Relaxed structures from a DFT study of P on Si's site at the stacking fault on (001) in TiSi2 (Fddd)

They can include metastable forms and reference structures, such as a clean host or a free molecule. Learned potentials proposed many of the starting structures, and made any amorphous part.

A guest at one site (PSi71Ti36), relaxed in r2SCAN:
108
Lattice="7.1151 4.1322 0 -7.1573 4.1322 0 -1.1788 -2.0661 25.6527" pbc="T T T"
Si 1.162 0.674 1.022
Ti -1.197 2.067 1.024
Ti 3.56 2.067 1.025
Si -3.558 3.457 1.022
Si 1.199 3.457 1.022
Si 5.957 3.456 1.021
Si -1.238 4.806 1.021
Si 3.519 4.806 1.022
Ti 1.161 6.199 1.024
Si 0.018 1.389 3.156
Si -2.415 2.739 3.156
Si 2.342 2.738 3.156
Ti -4.779 4.129 3.152
Ti -0.021 4.129 3.152
Ti 4.736 4.129 3.152
Si -2.381 5.521 3.155
Si 2.376 5.522 3.156
Si -0.058 6.871 3.155
Ti 0.005 -0.002 5.287
Si -2.358 1.386 5.284
Si 2.401 1.386 5.284
Si -4.795 2.738 5.284
Si -0.035 2.739 5.284
Si 4.719 2.739 5.283
Ti -2.396 4.131 5.287
Ti 2.362 4.131 5.286
Si 0.001 5.518 5.282
Si -1.229 0.669 7.419
Ti -3.577 2.062 7.405
Ti 1.18 2.058 7.406
Si -5.922 3.454 7.424
Si -1.167 3.452 7.418
Si 3.592 3.455 7.419
Si -3.629 4.802 7.422
Si 1.131 4.804 7.417
Ti -1.219 6.194 7.4
Si -1.243 4.814 9.543
Si 1.164 0.681 9.573
Ti -1.191 2.062 9.568
Ti 3.565 2.064 9.571
Si -3.552 3.436 9.568
Si 1.209 3.438 9.552
Si 5.972 3.436 9.554
Si 3.514 4.819 9.559
Ti 1.163 6.192 9.573
Si 0.023 1.329 11.713
Si -2.399 2.795 11.695
Si 2.339 2.838 11.697
Ti -4.757 4.14 11.738
Ti -0.016 4.134 11.678
Ti 4.74 4.117 11.685
Si -2.363 5.453 11.683
Si 2.384 5.463 11.717
Si -0.061 6.931 11.708
Si -1.224 0.733 13.858
Ti 1.209 2.047 13.884
Ti -3.583 2.128 13.886
Si -6.003 3.355 13.872
Si -1.134 3.356 13.852
Si 3.565 3.431 13.86
P -3.631 4.899 13.868
Si 1.139 4.866 13.858
Ti -1.263 6.178 13.882
Ti -2.427 4.14 15.947
Ti -0.01 0.006 16.004
Si -2.365 1.378 16.003
Si 2.393 1.393 16.034
Si -4.839 2.742 16.023
Si -0.052 2.758 16.011
Si 4.7 2.779 16.023
Ti 2.346 4.127 16.001
Si -0.005 5.512 16.004
Si 0.028 1.395 18.149
Si -2.435 2.751 18.136
Si -2.367 5.524 18.138
Ti -2.378 0.008 18.167
Si -4.724 1.395 18.152
Si -7.193 2.741 18.15
Si 2.326 2.751 18.161
Ti -4.779 4.136 18.163
Ti -0.019 4.14 18.162
Si -1.16 -0.673 20.283
Si -3.598 0.68 20.286
Si 1.16 0.68 20.284
Ti -5.961 2.067 20.281
Ti -1.205 2.069 20.276
Ti 3.557 2.066 20.281
Si -3.561 3.459 20.281
Si 1.193 3.46 20.286
Si -1.242 4.812 20.281
Si -1.217 0.677 22.41
Ti -3.577 2.07 22.415
Ti 1.181 2.069 22.415
Si -5.94 3.46 22.411
Si -1.182 3.459 22.41
Si 3.574 3.458 22.412
Si -3.618 4.808 22.412
Si 1.14 4.81 22.413
Ti -1.219 6.201 22.414
Ti -0.002 -0.001 24.542
Si -2.36 1.392 24.545
Si 2.398 1.392 24.545
Si -4.797 2.741 24.546
Si -0.04 2.741 24.545
Si 4.718 2.741 24.545
Ti -2.401 4.131 24.542
Ti 2.357 4.131 24.543
Si -0.003 5.524 24.545

A guest at one site (PSi71Ti36), relaxed in r2SCAN:
108
Lattice="7.1151 4.1322 0 -7.1573 4.1322 0 -1.1788 -2.0661 25.6527" pbc="T T T"
Si 1.159 0.675 1.021
Ti -1.2 2.068 1.023
Ti 3.558 2.068 1.024
Si -3.561 3.458 1.021
Si 1.196 3.458 1.021
Si 5.954 3.458 1.021
Si -1.241 4.807 1.021
Si 3.516 4.807 1.021
Ti 1.158 6.2 1.023
Si 0.016 1.39 3.155
Si -2.418 2.739 3.155
Si 2.339 2.739 3.155
Ti -4.782 4.13 3.151
Ti -0.024 4.129 3.152
Ti 4.733 4.129 3.151
Si -2.384 5.522 3.155
Si 2.373 5.522 3.155
Si -0.061 6.871 3.155
Ti 0.001 -0.001 5.286
Si -2.361 1.386 5.282
Si 2.397 1.386 5.284
Si -4.798 2.739 5.283
Si -0.04 2.739 5.284
Si 4.717 2.739 5.283
Ti -2.398 4.131 5.287
Ti 2.358 4.131 5.286
Si -0.002 5.518 5.284
Si -1.232 0.67 7.42
Ti -3.581 2.06 7.402
Ti 1.177 2.06 7.405
Si -5.926 3.454 7.419
Si -1.169 3.452 7.42
Si 3.589 3.454 7.419
Si -3.632 4.802 7.421
Si 1.126 4.802 7.42
Ti -1.223 6.193 7.403
Si 1.153 0.684 9.562
Ti -1.192 2.061 9.574
Ti 3.56 2.063 9.57
Si -3.549 3.434 9.557
Si 1.212 3.436 9.561
Si 5.968 3.437 9.555
Si -1.243 4.816 9.557
Si 3.511 4.817 9.559
Ti 1.162 6.194 9.569
Si 0.029 1.328 11.724
Si -2.41 2.795 11.707
Si 2.339 2.799 11.718
Ti -4.775 4.124 11.687
Ti -0.017 4.131 11.688
Ti 4.742 4.128 11.685
Si -2.374 5.468 11.699
Si 2.377 5.455 11.708
Si -0.056 6.934 11.705
Si -5.945 3.364 13.849
Si 3.589 3.403 13.848
Si -3.598 4.87 13.834
Si -1.21 0.728 13.863
Ti -3.574 2.069 13.88
Ti 1.195 2.053 13.939
Si -1.191 3.397 13.86
Si 1.146 4.863 13.864
Ti -1.224 6.193 13.882
Ti 0.047 0.031 15.998
Si -2.353 1.373 16.01
P 2.436 1.383 16.006
Si -4.817 2.69 16
Si -0.113 2.79 16.02
Si 4.738 2.776 16.009
Ti 2.354 4.091 16.002
Ti -2.439 4.152 15.999
Si 0.004 5.511 16.01
Si -4.723 1.391 18.148
Si -2.434 2.748 18.145
Si -7.193 2.752 18.141
Ti -4.778 4.157 18.116
Ti -2.386 0.001 18.165
Si 0.016 1.408 18.161
Si 2.31 2.757 18.175
Ti -0.015 4.144 18.172
Si -2.333 5.543 18.16
Si -1.16 -0.669 20.285
Si -3.598 0.682 20.284
Si 1.16 0.677 20.275
Ti -5.964 2.069 20.277
Ti -1.207 2.07 20.283
Ti 3.555 2.069 20.28
Si -3.568 3.467 20.271
Si 1.187 3.464 20.299
Si -1.245 4.808 20.291
Si -1.22 0.677 22.411
Ti -3.58 2.074 22.41
Ti 1.179 2.069 22.415
Si -5.942 3.461 22.408
Si -1.184 3.46 22.416
Si 3.571 3.46 22.412
Si -3.62 4.811 22.41
Si 1.139 4.814 22.413
Ti -1.221 6.203 22.415
Ti -0.004 0 24.54
Si -2.363 1.394 24.544
Si 2.396 1.394 24.545
Si -4.799 2.742 24.544
Si -0.042 2.742 24.545
Si 4.715 2.743 24.545
Ti -2.405 4.133 24.542
Ti 2.354 4.133 24.542
Si -0.007 5.526 24.546

A guest at one site (PSi71Ti36), relaxed in r2SCAN:
108
Lattice="7.1151 4.1322 0 -7.1573 4.1322 0 -1.1788 -2.0661 25.6527" pbc="T T T"
Si 1.16 0.677 1.021
Ti -1.198 2.07 1.023
Ti 3.56 2.07 1.022
Si -3.559 3.46 1.019
Si 1.198 3.459 1.021
Si 5.956 3.46 1.02
Si -1.239 4.811 1.022
Si 3.518 4.811 1.019
Ti 1.16 6.203 1.023
Ti -4.78 4.131 3.15
Ti 4.734 4.131 3.15
Si 0.017 1.391 3.154
Si -2.417 2.741 3.154
Si 2.341 2.74 3.154
Ti -0.023 4.131 3.15
Si -2.384 5.524 3.154
Si 2.374 5.523 3.154
Si -0.059 6.873 3.154
Ti 0.003 0 5.285
Si -2.358 1.387 5.282
Si 2.399 1.387 5.282
Si -4.796 2.74 5.282
Si -0.039 2.74 5.282
Si 4.719 2.74 5.282
Ti -2.397 4.132 5.285
Ti 2.361 4.132 5.285
Si -0.001 5.519 5.282
Si -1.23 0.669 7.419
Ti -3.579 2.06 7.402
Ti 1.178 2.06 7.401
Si -5.925 3.454 7.419
Si -1.168 3.454 7.419
Si 3.59 3.454 7.419
Si -3.63 4.801 7.419
Si 1.128 4.801 7.419
Ti -1.221 6.193 7.401
Si 1.155 0.685 9.559
Ti -1.193 2.061 9.57
Ti 3.563 2.061 9.569
Si -3.547 3.434 9.557
Si 1.211 3.433 9.556
Si 5.969 3.433 9.558
Si -1.245 4.818 9.558
Si 3.515 4.816 9.558
Ti 1.163 6.194 9.569
Si 0.021 1.323 11.715
Si -2.412 2.797 11.707
Si 2.344 2.793 11.706
Ti -4.776 4.124 11.687
Ti -0.018 4.123 11.683
Ti 4.743 4.126 11.688
Si -2.379 5.457 11.711
Si 2.379 5.461 11.708
Si -0.055 6.93 11.711
Si 1.148 4.868 13.843
Si -1.206 0.729 13.874
Ti -3.575 2.064 13.883
Ti 1.181 2.068 13.89
Si -5.946 3.397 13.871
Si -1.184 3.391 13.858
Si 3.569 3.395 13.855
Si -3.616 4.865 13.859
Ti -1.221 6.197 13.889
Si -2.353 1.372 16.014
Si 2.407 1.367 16.017
Si -4.797 2.747 15.998
Si 4.671 2.746 15.999
Si -0.055 2.766 16.011
Ti -2.395 4.135 15.999
Ti 2.349 4.126 15.995
Si 0.024 5.495 15.986
Ti -0.002 -0.024 16.058
Si -4.665 1.366 18.141
Si -2.435 2.748 18.148
Si -2.394 5.514 18.149
Ti -2.344 -0.013 18.167
Si 0.034 1.466 18.157
P -7.226 2.726 18.158
Si 2.328 2.74 18.151
Ti -4.831 4.106 18.167
Ti -0.019 4.177 18.167
Ti -5.976 2.08 20.231
Si -1.168 -0.649 20.308
Si -3.598 0.676 20.284
Si 1.156 0.703 20.299
Ti -1.211 2.068 20.288
Ti 3.56 2.074 20.283
Si -3.566 3.468 20.277
Si 1.194 3.466 20.28
Si -1.272 4.789 20.297
Si -1.216 0.691 22.428
Ti -3.575 2.076 22.411
Ti 1.181 2.079 22.418
Si -5.936 3.461 22.403
Si -1.177 3.463 22.419
Si 3.575 3.463 22.412
Si -3.62 4.812 22.413
Si 1.137 4.823 22.399
Ti -1.22 6.205 22.412
Ti 0 0.002 24.542
Si -2.365 1.397 24.547
Si 2.398 1.396 24.544
Si -4.799 2.745 24.542
Si -0.039 2.744 24.549
Si 4.719 2.746 24.545
Ti -2.403 4.135 24.542
Ti 2.354 4.137 24.537
Si -0.004 5.529 24.543

A guest at one site (PSi71Ti36), relaxed in r2SCAN:
108
Lattice="7.1151 4.1322 0 -7.1573 4.1322 0 -1.1788 -2.0661 25.6527" pbc="T T T"
Si 1.156 0.677 1.021
Ti -1.199 2.075 1.026
Ti 3.557 2.07 1.02
Si -3.556 3.46 1.028
Si 1.197 3.459 1.021
Si 5.958 3.457 1.012
Si -1.244 4.819 1.007
Si 3.518 4.82 1.035
Ti 1.16 6.206 1.018
Ti -4.782 4.132 3.149
Ti -0.026 4.134 3.144
Ti 4.735 4.131 3.149
Si 0.017 1.393 3.153
Si -2.417 2.741 3.158
Si 2.341 2.743 3.154
Si -2.385 5.526 3.151
Si 2.369 5.527 3.156
Si -0.061 6.874 3.151
Ti 0.001 0.002 5.283
Si -2.36 1.388 5.282
Si 2.397 1.389 5.281
Si -4.798 2.744 5.282
Si -0.04 2.743 5.28
Si 4.716 2.742 5.281
Ti -2.398 4.135 5.284
Ti 2.359 4.134 5.283
Si -0.002 5.52 5.28
Si -1.231 0.671 7.418
Ti -3.581 2.063 7.4
Ti 1.176 2.063 7.4
Si -5.927 3.457 7.418
Si -1.169 3.457 7.417
Si 3.589 3.457 7.418
Si -3.631 4.803 7.418
Si 1.126 4.804 7.418
Ti -1.223 6.195 7.4
Si 1.155 0.688 9.557
Ti -1.195 2.064 9.568
Ti 3.562 2.064 9.568
Si -3.548 3.436 9.556
Si 1.21 3.436 9.556
Si 5.967 3.436 9.556
Si -1.245 4.82 9.557
Si 3.512 4.821 9.557
Ti 1.162 6.196 9.568
Si 0.02 1.329 11.71
Si -2.413 2.799 11.708
Si 2.345 2.8 11.708
Ti -4.776 4.128 11.684
Ti -0.018 4.128 11.684
Ti 4.739 4.128 11.685
Si -2.38 5.461 11.711
Si 2.377 5.46 11.711
Si -0.055 6.932 11.709
Si -1.215 0.735 13.858
Ti -3.578 2.068 13.886
Ti 1.18 2.068 13.886
Si -5.941 3.396 13.861
Si -1.185 3.396 13.861
Si 3.573 3.396 13.863
Si -3.616 4.869 13.859
Si 1.143 4.867 13.861
Ti -1.221 6.201 13.887
Ti -0.001 -0.001 16.001
Si -2.351 1.371 16.01
Si 2.408 1.375 16.014
Si -4.804 2.762 16.012
Si -0.048 2.762 16.009
Si 4.708 2.76 16.016
Ti -2.401 4.135 16.001
Ti 2.357 4.129 16.007
Si 0.007 5.509 16.012
Si -4.724 1.394 18.15
Si 0.036 1.398 18.142
Si -7.188 2.738 18.15
Si -2.419 2.737 18.135
Ti -2.371 0.002 18.173
Si 2.337 2.733 18.164
Ti -4.774 4.134 18.172
Ti -0.012 4.133 18.166
Si -2.367 5.531 18.159
Si -1.156 -0.685 20.293
Si -3.602 0.682 20.286
Si 1.124 0.663 20.274
Ti 3.558 2.044 20.338
Ti -5.951 2.067 20.283
Ti -1.206 2.059 20.278
Si -3.543 3.441 20.262
Si 1.201 3.453 20.29
Si -1.224 4.798 20.273
Si -1.217 0.672 22.414
Ti -3.576 2.107 22.417
Ti 1.213 2.051 22.417
Si -5.967 3.444 22.413
Si -1.121 3.43 22.405
Si 3.58 3.528 22.421
P -3.65 4.79 22.413
Si 1.137 4.812 22.412
Ti -1.271 6.171 22.417
Ti 0.002 0.005 24.543
Si -2.365 1.397 24.542
Si -0.04 2.737 24.545
Ti -2.421 4.144 24.49
Ti 2.346 4.131 24.547
Si -0.011 5.532 24.539
Si 2.389 1.415 24.569
Si -4.829 2.719 24.558
Si 4.713 2.762 24.559

A guest at one site (PSi71Ti36), relaxed in r2SCAN:
108
Lattice="7.1151 4.1322 0 -7.1573 4.1322 0 -1.1788 -2.0661 25.6527" pbc="T T T"
Si 1.157 0.685 1.014
Ti -1.206 2.067 1.025
Ti 3.558 2.09 0.971
Si -3.556 3.454 1.021
Si 1.182 3.471 1.034
Si 5.991 3.473 1.034
Si -1.243 4.812 1.017
Si 3.502 4.824 1.044
Ti 1.164 6.207 1.029
Si 2.339 2.737 3.145
Ti -4.787 4.132 3.145
Ti 4.732 4.132 3.146
Si -2.393 5.531 3.141
Si 0.016 1.394 3.155
Si -2.418 2.741 3.154
Ti -0.03 4.134 3.152
Si 2.363 5.528 3.169
Si -0.064 6.869 3.161
Ti 0 0.002 5.284
Si -2.364 1.387 5.281
Si 2.396 1.388 5.278
Si -4.8 2.746 5.283
Si -0.044 2.741 5.281
Si 4.715 2.743 5.278
Ti -2.401 4.136 5.278
Ti 2.357 4.131 5.284
Si -0.004 5.519 5.285
Si -1.234 0.672 7.418
Ti -3.583 2.063 7.399
Ti 1.175 2.062 7.399
Si -5.93 3.457 7.419
Si -1.172 3.457 7.416
Si 3.587 3.457 7.418
Si -3.633 4.802 7.416
Si 1.125 4.804 7.418
Ti -1.226 6.195 7.4
Si 1.152 0.689 9.556
Ti -1.197 2.065 9.567
Ti 3.56 2.064 9.567
Si -3.55 3.436 9.555
Si 1.207 3.435 9.556
Si 5.965 3.436 9.556
Si -1.247 4.821 9.556
Si 3.51 4.821 9.556
Ti 1.16 6.197 9.567
Si 0.017 1.329 11.71
Si -2.414 2.8 11.707
Si 2.343 2.8 11.707
Ti -4.778 4.128 11.683
Ti -0.02 4.128 11.684
Ti 4.737 4.128 11.683
Si -2.383 5.461 11.71
Si 2.375 5.46 11.71
Si -0.057 6.932 11.708
Si -1.217 0.736 13.858
Ti -3.581 2.069 13.885
Ti 1.177 2.069 13.885
Si -5.944 3.396 13.861
Si -1.186 3.396 13.862
Si 3.571 3.397 13.861
Si -3.618 4.868 13.859
Si 1.14 4.868 13.859
Ti -1.222 6.201 13.886
Ti -0.004 0 16.002
Si -2.353 1.375 16.01
Si 2.405 1.376 16.011
Si -4.808 2.762 16.012
Si -0.051 2.761 16.014
Si 4.707 2.76 16.013
Ti -2.403 4.132 16.001
Ti 2.354 4.131 16.001
Si 0.005 5.507 16.013
Si -4.727 1.394 18.146
Si -2.427 2.738 18.148
Ti -2.375 0.002 18.168
Si 0.033 1.393 18.153
Si -7.188 2.739 18.151
Si 2.328 2.739 18.153
Ti -4.778 4.135 18.168
Ti -0.016 4.132 18.174
Si -2.37 5.525 18.15
Si -1.156 -0.676 20.286
Si -3.602 0.677 20.28
Si 1.157 0.68 20.295
Ti -5.959 2.059 20.282
Ti -1.202 2.061 20.289
Ti 3.558 2.064 20.287
Si -3.56 3.446 20.272
Si 1.202 3.446 20.3
Si -1.239 4.81 20.287
Si -1.209 0.668 22.42
Ti -3.567 2.069 22.412
Si -5.935 3.439 22.4
Si -1.183 3.464 22.414
Si 3.606 3.482 22.401
Si -3.608 4.785 22.389
Si 1.145 4.803 22.417
Ti -1.222 6.195 22.416
Ti 1.2 2.056 22.471
Ti 0.05 0.029 24.543
Si -2.356 1.389 24.548
P 2.43 1.411 24.547
Si -4.802 2.674 24.538
Si 4.745 2.757 24.546
Ti -2.435 4.149 24.544
Ti 2.356 4.094 24.543
Si -0.003 5.529 24.545
Si -0.101 2.771 24.554
